Relaxed structures from a DFT study of these cases:
- RuO4 adsorbed on a full inhibitor layer of benzotriazole (bound by benzotriazole → C6H4N3* + ½ H2; 5.0 per nm²) on bare TiN(100)
- the reaction [C6H3N3]H* + RuO4 → [C6H3N3]ORuO2(OH)* at a full inhibitor layer of benzotriazole (bound by benzotriazole → C6H4N3* + ½ H2; 5.0 per nm²) on bare TiN(100)
- the reaction RuO4 → RuO3* + O* at a full inhibitor layer of benzotriazole (bound by benzotriazole → C6H4N3* + ½ H2; 5.0 per nm²) on bare TiN(100)
- the reaction RuO4 → RuO4* (between the inhibitors) at a full inhibitor layer of benzotriazole (bound by benzotriazole → C6H4N3* + ½ H2; 5.0 per nm²) on bare TiN(100)
- RuO4 adsorbed on a full inhibitor layer of benzotriazole (bound by benzotriazole → C6H4N3* + ½ H2; 5.0 per nm²), less one molecule per cell, on bare TiN(100)
- the reaction RuO4 → RuO3* + O* at a full inhibitor layer of benzotriazole (bound by benzotriazole → C6H4N3* + ½ H2; 5.0 per nm²), less one molecule per cell, on bare TiN(100)
- the reaction RuO4 → RuO4* (between the inhibitors) at a full inhibitor layer of benzotriazole (bound by benzotriazole → C6H4N3* + ½ H2; 5.0 per nm²), less one molecule per cell, on bare TiN(100)
- the reaction [C6H3N3]H* + RuO4 → [C6H3N3]ORuO2(OH)* at a full inhibitor layer of benzotriazole (bound by benzotriazole → C6H4N3* + ½ H2; 5.0 per nm²), less one molecule per cell, on bare TiN(100)

They can include metastable forms and reference structures, such as a clean host or a free molecule. Learned potentials proposed many of the starting structures, and made any amorphous part.

A slab (C54H36N107O4RuTi80), relaxed in r2SCAN+rVV10 with the first 80 atoms held:
282
Lattice="13.3585 0 0 0 13.3585 0 0 0 30" pbc="T T F"
N 0 0 6
N 6.679 0 6
Ti 4.676 0.668 6
Ti 11.355 0.668 6
N 2.672 1.336 6
N 9.351 1.336 6
Ti 0.668 2.004 6
Ti 7.347 2.004 6
N 5.343 2.672 6
N 12.023 2.672 6
Ti 3.34 3.34 6
Ti 10.019 3.34 6
N 1.336 4.008 6
N 8.015 4.008 6
Ti 6.011 4.676 6
Ti 12.691 4.676 6
N 4.008 5.343 6
N 10.687 5.343 6
Ti 2.004 6.011 6
Ti 8.683 6.011 6
N 0 6.679 6
N 6.679 6.679 6
Ti 4.676 7.347 6
Ti 11.355 7.347 6
N 2.672 8.015 6
N 9.351 8.015 6
Ti 0.668 8.683 6
Ti 7.347 8.683 6
N 5.343 9.351 6
N 12.023 9.351 6
Ti 3.34 10.019 6
Ti 10.019 10.019 6
N 1.336 10.687 6
N 8.015 10.687 6
Ti 6.011 11.355 6
Ti 12.691 11.355 6
N 4.008 12.023 6
N 10.687 12.023 6
Ti 2.004 12.691 6
Ti 8.683 12.691 6
Ti 0 0 8.112
Ti 6.679 0 8.112
N 4.676 0.668 8.112
N 11.355 0.668 8.112
Ti 2.672 1.336 8.112
Ti 9.351 1.336 8.112
N 0.668 2.004 8.112
N 7.347 2.004 8.112
Ti 5.343 2.672 8.112
Ti 12.023 2.672 8.112
N 3.34 3.34 8.112
N 10.019 3.34 8.112
Ti 1.336 4.008 8.112
Ti 8.015 4.008 8.112
N 6.011 4.676 8.112
N 12.691 4.676 8.112
Ti 4.008 5.343 8.112
Ti 10.687 5.343 8.112
N 2.004 6.011 8.112
N 8.683 6.011 8.112
Ti 0 6.679 8.112
Ti 6.679 6.679 8.112
N 4.676 7.347 8.112
N 11.355 7.347 8.112
Ti 2.672 8.015 8.112
Ti 9.351 8.015 8.112
N 0.668 8.683 8.112
N 7.347 8.683 8.112
Ti 5.343 9.351 8.112
Ti 12.023 9.351 8.112
N 3.34 10.019 8.112
N 10.019 10.019 8.112
Ti 1.336 10.687 8.112
Ti 8.015 10.687 8.112
N 6.011 11.355 8.112
N 12.691 11.355 8.112
Ti 4.008 12.023 8.112
Ti 10.687 12.023 8.112
N 2.004 12.691 8.112
N 8.683 12.691 8.112
N 6.688 0.01 10.248
Ti 4.696 0.665 10.222
Ti 11.337 0.663 10.235
N 2.68 1.33 10.243
Ti 0.668 2.011 10.204
Ti 7.357 2.023 10.231
N 5.342 2.678 10.247
N 12.017 2.661 10.246
Ti 10.013 3.34 10.243
Ti 3.346 3.362 10.24
Ti 6.01 4.695 10.242
Ti 12.697 4.662 10.228
Ti 1.995 6.003 10.248
Ti 8.663 6.005 10.241
Ti 11.358 7.336 10.23
Ti 4.668 7.359 10.24
N 9.343 8.007 10.238
Ti 0.651 8.679 10.246
Ti 7.337 8.68 10.233
Ti 3.339 10.026 10.231
Ti 10.026 10.015 10.222
N 8.018 10.684 10.243
Ti 12.678 11.327 10.245
Ti 6.015 11.362 10.22
Ti 2.012 12.658 10.24
Ti 8.691 12.698 10.223
N 13.356 13.344 10.246
N 9.354 1.343 10.262
N 1.345 4.002 10.269
N 8.013 4.018 10.275
N 10.677 5.335 10.256
N 4.002 5.354 10.266
N 0.002 6.667 10.265
N 6.67 6.693 10.279
N 2.658 8.015 10.259
N 12.019 9.34 10.27
N 5.343 9.361 10.262
N 1.326 10.677 10.263
N 4.014 12.029 10.251
N 10.691 12.02 10.261
Ti 2.682 1.322 12.236
N 0.707 1.93 12.205
N 7.349 2.019 12.203
N 12.711 4.629 12.21
N 6.001 4.707 12.223
N 11.363 7.317 12.211
N 3.343 10.042 12.204
N 10.03 10.002 12.197
N 8.698 12.695 12.201
Ti 0 13.333 12.24
Ti 12.033 2.654 12.339
N 4.634 7.42 12.272
Ti 9.328 7.994 12.332
N 0.603 8.646 12.291
N 6.076 11.392 12.252
Ti 6.717 0.004 12.373
N 4.691 0.673 12.381
N 11.354 0.659 12.386
Ti 9.353 1.373 12.424
Ti 5.331 2.655 12.356
N 3.342 3.332 12.4
N 10.016 3.339 12.409
Ti 1.354 3.983 12.407
Ti 7.971 4.044 12.445
Ti 10.678 5.328 12.364
Ti 4.013 5.352 12.394
N 1.993 6.003 12.425
N 8.664 6.011 12.409
Ti 13.348 6.64 12.42
Ti 6.65 6.739 12.449
Ti 2.649 8.01 12.366
N 7.335 8.702 12.406
Ti 11.987 9.324 12.435
Ti 5.325 9.402 12.396
Ti 1.329 10.689 12.395
Ti 8.026 10.676 12.355
N 12.677 11.338 12.418
Ti 10.675 12.035 12.411
Ti 4.011 12.061 12.39
N 2.005 12.688 12.409
N 7.494 0.346 14.349
N 12.885 2.732 14.287
N 5.997 2.99 14.315
N 11.468 5.558 14.326
N 10.011 8.224 14.269
N 2.321 8.783 14.335
N 8.766 10.974 14.319
N 8.627 1.108 14.41
N 0.723 3.346 14.445
N 4.719 5.799 14.37
N 1.731 10.01 14.375
N 4.985 10.256 14.383
N 4.415 11.504 14.377
N 9.935 11.674 14.405
N 7.126 3.73 14.465
N 12.692 6.135 14.454
N 5.84 6.561 14.497
N 11.19 8.841 14.519
N 12.576 1.911 15.25
N 9.476 7.624 15.287
N 5.429 2.641 15.432
N 11.057 4.948 15.396
N 4.118 5.561 15.494
N 2.726 8.368 15.495
N 8.361 10.493 15.454
N 7.095 13.278 15.505
C 1.191 2.902 15.65
N 5.402 9.898 15.552
H 3.642 0.6 15.721
C 8.923 1.205 15.735
C 13.078 5.864 15.734
C 1.783 10.396 15.671
C 10.271 11.644 15.719
C 4.499 11.952 15.654
C 7.256 3.897 15.809
C 5.923 6.847 15.831
H 0.949 12.402 15.794
H 10.558 2.602 15.942
C 11.402 8.623 15.854
H 3.077 3.896 16.026
H 1.719 6.663 16.028
H 12.061 12.841 15.952
H 8.957 5.195 16.136
H 7.554 8.236 16.127
C 0.212 2.019 16.167
C 12.026 5.126 16.326
C 10.308 7.859 16.328
C 1.353 11.55 16.329
C 4.099 13.142 16.267
C 7.964 0.424 16.419
C 9.888 1.924 16.441
C 2.326 3.215 16.401
C 6.195 3.178 16.414
C 2.382 9.33 16.386
H 13.223 9.629 16.428
C 5.125 10.923 16.396
C 9.271 10.887 16.376
C 11.33 12.206 16.434
C 0.873 6.153 16.466
C 4.841 6.185 16.453
C 8.161 4.622 16.589
C 6.778 7.652 16.592
C 12.403 9.011 16.743
C 0.298 1.482 17.456
C 4.332 13.242 17.62
C 2.393 2.683 17.67
C 12.071 4.701 17.658
C 10.184 7.473 17.666
C 1.497 11.564 17.699
C 8.006 0.26 17.808
C 9.926 1.739 17.806
C 6.062 3.097 17.804
C 0.896 5.739 17.78
C 4.627 6.234 17.836
C 2.505 9.354 17.778
C 9.317 10.644 17.752
C 5.358 11.046 17.769
C 11.363 11.947 17.787
H 12.859 0.874 17.861
C 6.554 7.697 17.949
C 8 4.546 17.955
H 9.317 6.918 17.993
H 4.007 0.773 18.14
H 11.234 4.17 18.092
C 12.287 8.607 18.057
C 1.396 1.838 18.202
H 8.543 10.063 18.237
H 1.213 12.453 18.246
H 5.285 2.497 18.253
H 3.23 2.957 18.301
H 3.822 5.671 18.289
H 2.965 8.529 18.306
H 5.81 10.237 18.327
H 7.279 12.996 18.308
H 10.684 2.244 18.392
C 13.195 5.025 18.378
H 1.767 5.964 18.382
C 2.045 10.481 18.418
C 10.381 11.172 18.44
C 4.944 12.214 18.367
H 12.165 12.348 18.391
C 9.012 0.907 18.482
C 11.194 7.847 18.518
C 6.979 3.784 18.56
H 8.691 5.075 18.601
C 5.502 6.993 18.575
H 7.21 8.3 18.568
H 13.051 8.91 18.762
H 1.495 1.472 19.219
H 13.277 4.726 19.416
H 5.072 12.35 19.434
H 2.126 10.569 19.495
H 10.484 11.003 19.505
H 9.105 0.791 19.556
H 6.923 3.746 19.641
H 11.152 7.572 19.566
H 5.391 7.054 19.651
O 12.625 0.444 20.372
O 13.02 11.072 20.634
O 1.806 12.814 20.867
Ru 0.148 12.602 21.203
O 13.226 12.721 22.87

A slab (C54H36N107O4RuTi80), relaxed in r2SCAN+rVV10 with the first 80 atoms held:
282
Lattice="13.3585 0 0 0 13.3585 0 0 0 30" pbc="T T F"
N 0 0 6
N 6.679 0 6
Ti 4.676 0.668 6
Ti 11.355 0.668 6
N 2.672 1.336 6
N 9.351 1.336 6
Ti 0.668 2.004 6
Ti 7.347 2.004 6
N 5.343 2.672 6
N 12.023 2.672 6
Ti 3.34 3.34 6
Ti 10.019 3.34 6
N 1.336 4.008 6
N 8.015 4.008 6
Ti 6.011 4.676 6
Ti 12.691 4.676 6
N 4.008 5.343 6
N 10.687 5.343 6
Ti 2.004 6.011 6
Ti 8.683 6.011 6
N 0 6.679 6
N 6.679 6.679 6
Ti 4.676 7.347 6
Ti 11.355 7.347 6
N 2.672 8.015 6
N 9.351 8.015 6
Ti 0.668 8.683 6
Ti 7.347 8.683 6
N 5.343 9.351 6
N 12.023 9.351 6
Ti 3.34 10.019 6
Ti 10.019 10.019 6
N 1.336 10.687 6
N 8.015 10.687 6
Ti 6.011 11.355 6
Ti 12.691 11.355 6
N 4.008 12.023 6
N 10.687 12.023 6
Ti 2.004 12.691 6
Ti 8.683 12.691 6
Ti 0 0 8.112
Ti 6.679 0 8.112
N 4.676 0.668 8.112
N 11.355 0.668 8.112
Ti 2.672 1.336 8.112
Ti 9.351 1.336 8.112
N 0.668 2.004 8.112
N 7.347 2.004 8.112
Ti 5.343 2.672 8.112
Ti 12.023 2.672 8.112
N 3.34 3.34 8.112
N 10.019 3.34 8.112
Ti 1.336 4.008 8.112
Ti 8.015 4.008 8.112
N 6.011 4.676 8.112
N 12.691 4.676 8.112
Ti 4.008 5.343 8.112
Ti 10.687 5.343 8.112
N 2.004 6.011 8.112
N 8.683 6.011 8.112
Ti 0 6.679 8.112
Ti 6.679 6.679 8.112
N 4.676 7.347 8.112
N 11.355 7.347 8.112
Ti 2.672 8.015 8.112
Ti 9.351 8.015 8.112
N 0.668 8.683 8.112
N 7.347 8.683 8.112
Ti 5.343 9.351 8.112
Ti 12.023 9.351 8.112
N 3.34 10.019 8.112
N 10.019 10.019 8.112
Ti 1.336 10.687 8.112
Ti 8.015 10.687 8.112
N 6.011 11.355 8.112
N 12.691 11.355 8.112
Ti 4.008 12.023 8.112
Ti 10.687 12.023 8.112
N 2.004 12.691 8.112
N 8.683 12.691 8.112
N 6.688 0.009 10.246
Ti 4.696 0.665 10.222
Ti 11.337 0.663 10.235
N 2.68 1.33 10.243
Ti 0.668 2.011 10.204
Ti 7.357 2.023 10.229
N 5.342 2.678 10.247
N 12.016 2.661 10.245
Ti 10.012 3.34 10.243
Ti 3.346 3.362 10.24
Ti 6.01 4.695 10.241
Ti 12.697 4.662 10.227
Ti 1.996 6.003 10.249
Ti 8.663 6.005 10.242
Ti 11.359 7.335 10.229
Ti 4.668 7.358 10.24
N 9.343 8.007 10.238
Ti 0.651 8.679 10.246
Ti 7.337 8.68 10.234
Ti 3.338 10.026 10.23
Ti 10.027 10.016 10.222
N 8.018 10.684 10.243
Ti 12.679 11.327 10.246
Ti 6.015 11.362 10.22
Ti 2.012 12.658 10.241
Ti 8.692 12.697 10.222
N 13.356 13.344 10.247
N 9.354 1.343 10.261
N 1.345 4.003 10.268
N 8.014 4.018 10.275
N 10.677 5.335 10.256
N 4.002 5.355 10.266
N 0.002 6.667 10.265
N 6.67 6.693 10.278
N 2.659 8.015 10.259
N 12.019 9.34 10.269
N 5.343 9.361 10.261
N 1.327 10.678 10.264
N 4.014 12.029 10.251
N 10.692 12.02 10.26
Ti 2.683 1.323 12.236
N 0.707 1.93 12.205
N 7.349 2.019 12.202
N 12.71 4.629 12.21
N 6.002 4.707 12.224
N 11.364 7.317 12.212
N 3.342 10.041 12.205
N 10.03 10.003 12.198
N 8.7 12.693 12.201
Ti 0.001 13.334 12.241
Ti 12.031 2.654 12.338
N 4.635 7.419 12.272
Ti 9.328 7.996 12.33
N 0.605 8.647 12.295
N 6.076 11.392 12.253
Ti 6.714 0.003 12.37
N 4.691 0.672 12.382
N 11.355 0.659 12.385
Ti 9.351 1.37 12.422
Ti 5.333 2.657 12.357
N 3.342 3.332 12.401
N 10.016 3.339 12.409
Ti 1.351 3.983 12.404
Ti 7.972 4.043 12.444
Ti 10.68 5.329 12.366
Ti 4.013 5.353 12.395
N 1.993 6.003 12.426
N 8.665 6.012 12.408
Ti 13.349 6.641 12.422
Ti 6.651 6.738 12.448
Ti 2.649 8.013 12.366
N 7.335 8.702 12.407
Ti 11.989 9.322 12.434
Ti 5.326 9.4 12.394
Ti 1.329 10.688 12.398
Ti 8.028 10.679 12.356
N 12.678 11.338 12.419
Ti 10.676 12.032 12.412
Ti 4.011 12.06 12.389
N 2.005 12.689 12.411
N 7.487 0.339 14.339
N 12.881 2.729 14.286
N 6.002 2.99 14.317
N 11.469 5.56 14.327
N 10.009 8.228 14.267
N 2.327 8.786 14.338
N 8.773 10.976 14.325
N 8.621 1.099 14.401
N 0.717 3.347 14.436
N 4.723 5.802 14.37
N 1.737 10.013 14.385
N 4.987 10.251 14.379
N 4.417 11.499 14.377
N 9.944 11.671 14.411
N 7.131 3.732 14.464
N 12.695 6.135 14.456
N 5.844 6.564 14.497
N 11.191 8.837 14.521
N 12.587 1.898 15.246
N 9.469 7.627 15.281
N 5.441 2.638 15.436
N 11.063 4.942 15.395
N 4.126 5.559 15.495
N 2.731 8.363 15.495
N 5.403 9.888 15.546
N 8.365 10.496 15.46
N 7.088 13.27 15.495
C 1.2 2.896 15.631
H 3.648 0.592 15.727
C 8.917 1.194 15.725
C 13.085 5.855 15.733
C 1.786 10.39 15.685
C 10.281 11.639 15.726
C 4.5 11.942 15.655
C 7.266 3.898 15.808
C 5.93 6.846 15.832
H 0.947 12.392 15.825
H 10.554 2.59 15.929
C 11.401 8.61 15.854
H 3.083 3.903 15.99
H 1.728 6.65 16.026
H 12.078 12.822 15.96
H 8.966 5.198 16.13
H 7.555 8.242 16.129
C 0.233 2.004 16.153
C 12.035 5.112 16.324
C 10.301 7.851 16.324
C 4.103 13.131 16.271
C 7.956 0.414 16.409
C 9.882 1.915 16.43
C 2.343 3.213 16.369
C 6.208 3.176 16.415
C 2.384 9.318 16.392
H 13.239 9.581 16.433
C 5.125 10.91 16.394
C 9.277 10.886 16.382
C 1.35 11.536 16.353
C 11.342 12.194 16.443
C 0.884 6.137 16.463
C 4.85 6.18 16.454
C 8.173 4.624 16.586
C 6.783 7.652 16.594
C 12.409 8.976 16.745
C 0.344 1.452 17.433
C 2.43 2.672 17.632
C 12.089 4.668 17.649
C 4.345 13.231 17.622
C 10.175 7.454 17.658
C 1.477 11.535 17.726
C 7.994 0.256 17.798
H 12.919 0.827 17.839
C 9.911 1.74 17.796
C 6.084 3.092 17.807
C 0.914 5.705 17.771
C 4.64 6.223 17.837
C 2.498 9.327 17.785
C 9.318 10.647 17.759
C 5.363 11.03 17.766
C 11.371 11.94 17.798
C 8.019 4.543 17.952
H 9.303 6.904 17.981
C 6.562 7.692 17.951
H 4.032 0.766 18.142
H 11.263 4.124 18.085
C 12.294 8.553 18.052
C 1.45 1.81 18.166
H 8.537 10.077 18.244
H 5.313 2.486 18.259
H 3.273 2.949 18.254
H 3.838 5.656 18.291
H 2.958 8.497 18.307
H 5.818 10.221 18.321
H 1.168 12.404 18.29
H 7.268 12.993 18.299
H 10.66 2.253 18.386
C 13.219 4.981 18.366
H 1.79 5.922 18.369
C 2.024 10.443 18.435
C 4.956 12.2 18.365
H 12.181 12.328 18.402
C 8.993 0.912 18.474
C 11.193 7.804 18.511
C 10.38 11.175 18.451
C 7.002 3.778 18.56
H 8.715 5.067 18.596
C 5.515 6.982 18.577
H 7.217 8.294 18.571
H 13.074 8.823 18.753
H 1.563 1.43 19.174
H 13.305 4.654 19.395
H 5.101 12.338 19.431
H 9.083 0.802 19.548
H 2.089 10.512 19.514
H 10.462 11.028 19.52
H 6.954 3.733 19.641
H 11.153 7.51 19.553
H 5.406 7.036 19.655
O 12.125 2.279 20.356
O 0.082 13.194 20.362
Ru 12.281 0.792 21.175
O 10.788 13.338 21.175
O 12.784 1.068 22.77

A slab (C54H36N107O4RuTi80), relaxed in r2SCAN+rVV10 with the first 80 atoms held:
282
Lattice="13.3585 0 0 0 13.3585 0 0 0 30" pbc="T T F"
N 0 0 6
N 6.679 0 6
Ti 4.676 0.668 6
Ti 11.355 0.668 6
N 2.672 1.336 6
N 9.351 1.336 6
Ti 0.668 2.004 6
Ti 7.347 2.004 6
N 5.343 2.672 6
N 12.023 2.672 6
Ti 3.34 3.34 6
Ti 10.019 3.34 6
N 1.336 4.008 6
N 8.015 4.008 6
Ti 6.011 4.676 6
Ti 12.691 4.676 6
N 4.008 5.343 6
N 10.687 5.343 6
Ti 2.004 6.011 6
Ti 8.683 6.011 6
N 0 6.679 6
N 6.679 6.679 6
Ti 4.676 7.347 6
Ti 11.355 7.347 6
N 2.672 8.015 6
N 9.351 8.015 6
Ti 0.668 8.683 6
Ti 7.347 8.683 6
N 5.343 9.351 6
N 12.023 9.351 6
Ti 3.34 10.019 6
Ti 10.019 10.019 6
N 1.336 10.687 6
N 8.015 10.687 6
Ti 6.011 11.355 6
Ti 12.691 11.355 6
N 4.008 12.023 6
N 10.687 12.023 6
Ti 2.004 12.691 6
Ti 8.683 12.691 6
Ti 0 0 8.112
Ti 6.679 0 8.112
N 4.676 0.668 8.112
N 11.355 0.668 8.112
Ti 2.672 1.336 8.112
Ti 9.351 1.336 8.112
N 0.668 2.004 8.112
N 7.347 2.004 8.112
Ti 5.343 2.672 8.112
Ti 12.023 2.672 8.112
N 3.34 3.34 8.112
N 10.019 3.34 8.112
Ti 1.336 4.008 8.112
Ti 8.015 4.008 8.112
N 6.011 4.676 8.112
N 12.691 4.676 8.112
Ti 4.008 5.343 8.112
Ti 10.687 5.343 8.112
N 2.004 6.011 8.112
N 8.683 6.011 8.112
Ti 0 6.679 8.112
Ti 6.679 6.679 8.112
N 4.676 7.347 8.112
N 11.355 7.347 8.112
Ti 2.672 8.015 8.112
Ti 9.351 8.015 8.112
N 0.668 8.683 8.112
N 7.347 8.683 8.112
Ti 5.343 9.351 8.112
Ti 12.023 9.351 8.112
N 3.34 10.019 8.112
N 10.019 10.019 8.112
Ti 1.336 10.687 8.112
Ti 8.015 10.687 8.112
N 6.011 11.355 8.112
N 12.691 11.355 8.112
Ti 4.008 12.023 8.112
Ti 10.687 12.023 8.112
N 2.004 12.691 8.112
N 8.683 12.691 8.112
Ti 4.659 0.639 10.23
Ti 11.356 0.659 10.235
N 2.682 1.337 10.233
Ti 0.68 1.979 10.229
Ti 7.352 2.015 10.229
N 5.339 2.668 10.246
Ti 3.338 3.339 10.221
Ti 10.007 3.339 10.249
Ti 6.011 4.698 10.237
Ti 12.7 4.657 10.228
Ti 1.996 6.006 10.248
Ti 8.661 6.006 10.241
Ti 11.364 7.33 10.228
Ti 4.667 7.372 10.246
N 2.665 8.026 10.25
N 9.345 8.009 10.226
Ti 7.336 8.683 10.243
Ti 10.031 10.018 10.225
N 8.018 10.683 10.25
Ti 5.998 11.362 10.23
Ti 2.002 12.679 10.226
Ti 8.695 12.692 10.223
N 13.348 13.347 10.24
N 6.681 0.002 10.252
N 9.359 1.341 10.266
N 12.019 2.662 10.257
N 1.343 3.998 10.27
N 8.01 4.015 10.274
N 10.678 5.335 10.251
N 4.001 5.35 10.257
N 0.006 6.67 10.264
N 6.668 6.693 10.283
Ti 0.664 8.696 10.262
N 12.027 9.345 10.284
N 5.332 9.366 10.264
Ti 3.319 10.061 10.252
N 1.33 10.683 10.255
Ti 12.721 11.343 10.265
N 4.006 12.027 10.254
N 10.703 12.018 10.267
N 1.973 12.737 12.145
N 0.681 1.968 12.196
N 7.348 2.011 12.199
N 12.708 4.642 12.208
N 6 4.695 12.225
N 11.364 7.328 12.212
N 10.037 10.001 12.211
N 6.056 11.384 12.246
N 8.703 12.683 12.206
N 4.711 0.638 12.328
Ti 5.35 2.662 12.34
N 4.644 7.41 12.271
Ti 2.638 7.987 12.343
Ti 9.311 7.997 12.314
N 0.628 8.646 12.3
N 3.322 10.075 12.283
N 11.341 0.664 12.376
Ti 9.336 1.384 12.422
Ti 12.033 2.677 12.364
N 3.355 3.342 12.366
N 10.01 3.342 12.42
Ti 1.364 3.976 12.416
Ti 7.969 4.049 12.44
Ti 10.668 5.337 12.356
Ti 4.013 5.351 12.373
N 1.997 5.995 12.415
N 8.659 6.009 12.4
Ti 13.354 6.618 12.417
N 7.335 8.7 12.409
Ti 12.001 9.301 12.415
Ti 5.379 9.411 12.391
Ti 8.058 10.67 12.371
N 12.701 11.3 12.374
Ti 10.666 12.033 12.401
Ti 6.699 13.327 12.365
Ti 2.688 1.336 12.539
Ti 6.635 6.728 12.46
Ti 13.357 13.349 12.564
Ti 1.434 10.736 12.84
Ti 3.884 12.019 12.785
O 2.452 11.733 14.186
N 7.509 0.307 14.331
O 2.705 1.005 14.264
N 6.009 2.943 14.312
N 12.844 2.897 14.337
N 11.425 5.621 14.327
N 4.675 5.729 14.339
N 9.872 8.189 14.277
O 0.273 13.223 14.298
N 8.6 1.123 14.423
N 12.685 6.122 14.43
N 2.378 8.462 14.393
N 8.833 10.97 14.376
N 9.991 11.694 14.412
N 0.762 3.346 14.471
N 7.105 3.727 14.48
N 5.319 10.169 14.453
N 4.863 11.449 14.546
N 5.759 6.512 14.562
N 11.071 8.711 14.601
N 1.539 9.501 14.635
N 9.196 7.673 15.262
N 12.353 2.371 15.414
N 5.48 2.513 15.422
N 10.952 5.156 15.442
N 4.064 5.33 15.409
N 3.048 8.078 15.436
Ru 1.813 13.151 15.448
N 8.466 10.524 15.537
N 7.131 13.181 15.468
N 5.604 9.658 15.605
C 13.037 5.933 15.73
C 10.359 11.721 15.719
C 8.867 1.206 15.758
C 1.104 3.044 15.758
C 7.241 3.849 15.828
H 1.766 6.476 15.944
C 5.801 6.654 15.922
C 11.16 8.497 15.946
C 1.711 9.795 15.942
C 4.821 11.744 15.859
H 12.083 13.025 15.872
H 4.209 0.47 16.026
H 10.324 2.775 16.049
H 3.206 3.486 16.023
H 8.843 5.255 16.192
C 7.954 0.346 16.405
C 13.316 2.473 16.361
C 6.23 3.048 16.413
C 11.919 5.351 16.372
C 4.742 5.875 16.447
C 0.862 6.153 16.436
C 9.965 7.863 16.358
H 7.354 8.067 16.412
C 9.395 10.964 16.423
H 0.317 11.392 16.372
C 11.396 12.371 16.393
C 9.715 2.018 16.512
C 2.298 3.139 16.488
C 2.627 8.866 16.463
C 5.328 10.614 16.534
C 4.439 12.902 16.545
C 8.093 4.613 16.63
H 13.106 9.14 16.582
C 1.114 10.759 16.749
C 6.589 7.415 16.794
C 12.163 8.737 16.882
O 1.632 0.07 17.072
C 13.28 2.118 17.715
C 11.92 5.059 17.738
C 9.729 7.528 17.697
C 7.962 0.156 17.79
C 2.252 2.777 17.815
C 6.107 2.91 17.799
C 4.499 5.756 17.82
C 0.845 5.869 17.784
C 2.909 8.821 17.83
C 9.476 10.779 17.806
C 11.465 12.171 17.757
C 9.697 1.839 17.877
C 5.487 10.621 17.922
C 4.535 12.858 17.922
C 7.938 4.487 17.991
H 8.808 7.046 17.985
H 12.381 1.703 18.148
C 6.325 7.308 18.142
C 1.428 10.731 18.095
H 5.362 2.252 18.224
H 11.044 4.63 18.208
H 3.71 5.111 18.182
H 3.597 8.09 18.23
C 11.925 8.412 18.196
H 8.729 10.197 18.33
H 12.257 12.66 18.313
H 7.279 12.816 18.252
C 1.077 2.299 18.436
H 3.159 2.845 18.405
C 13.07 5.344 18.435
H 1.744 6.04 18.363
H 5.888 9.761 18.439
H 4.199 0.354 18.497
C 8.863 0.898 18.511
H 10.321 2.475 18.495
C 10.534 11.372 18.454
C 6.978 3.634 18.574
C 10.713 7.825 18.608
C 2.294 9.761 18.629
C 5.058 11.743 18.601
H 8.583 5.057 18.65
C 5.312 6.476 18.661
H 0.996 11.476 18.75
H 6.935 7.874 18.84
H 12.706 8.595 18.926
H 1.105 2.031 19.486
H 13.122 5.136 19.497
H 10.645 11.25 19.525
H 8.912 0.79 19.589
H 6.925 3.563 19.655
H 5.175 6.411 19.735
H 10.572 7.577 19.654
H 2.499 9.773 19.693
H 5.13 11.773 19.682
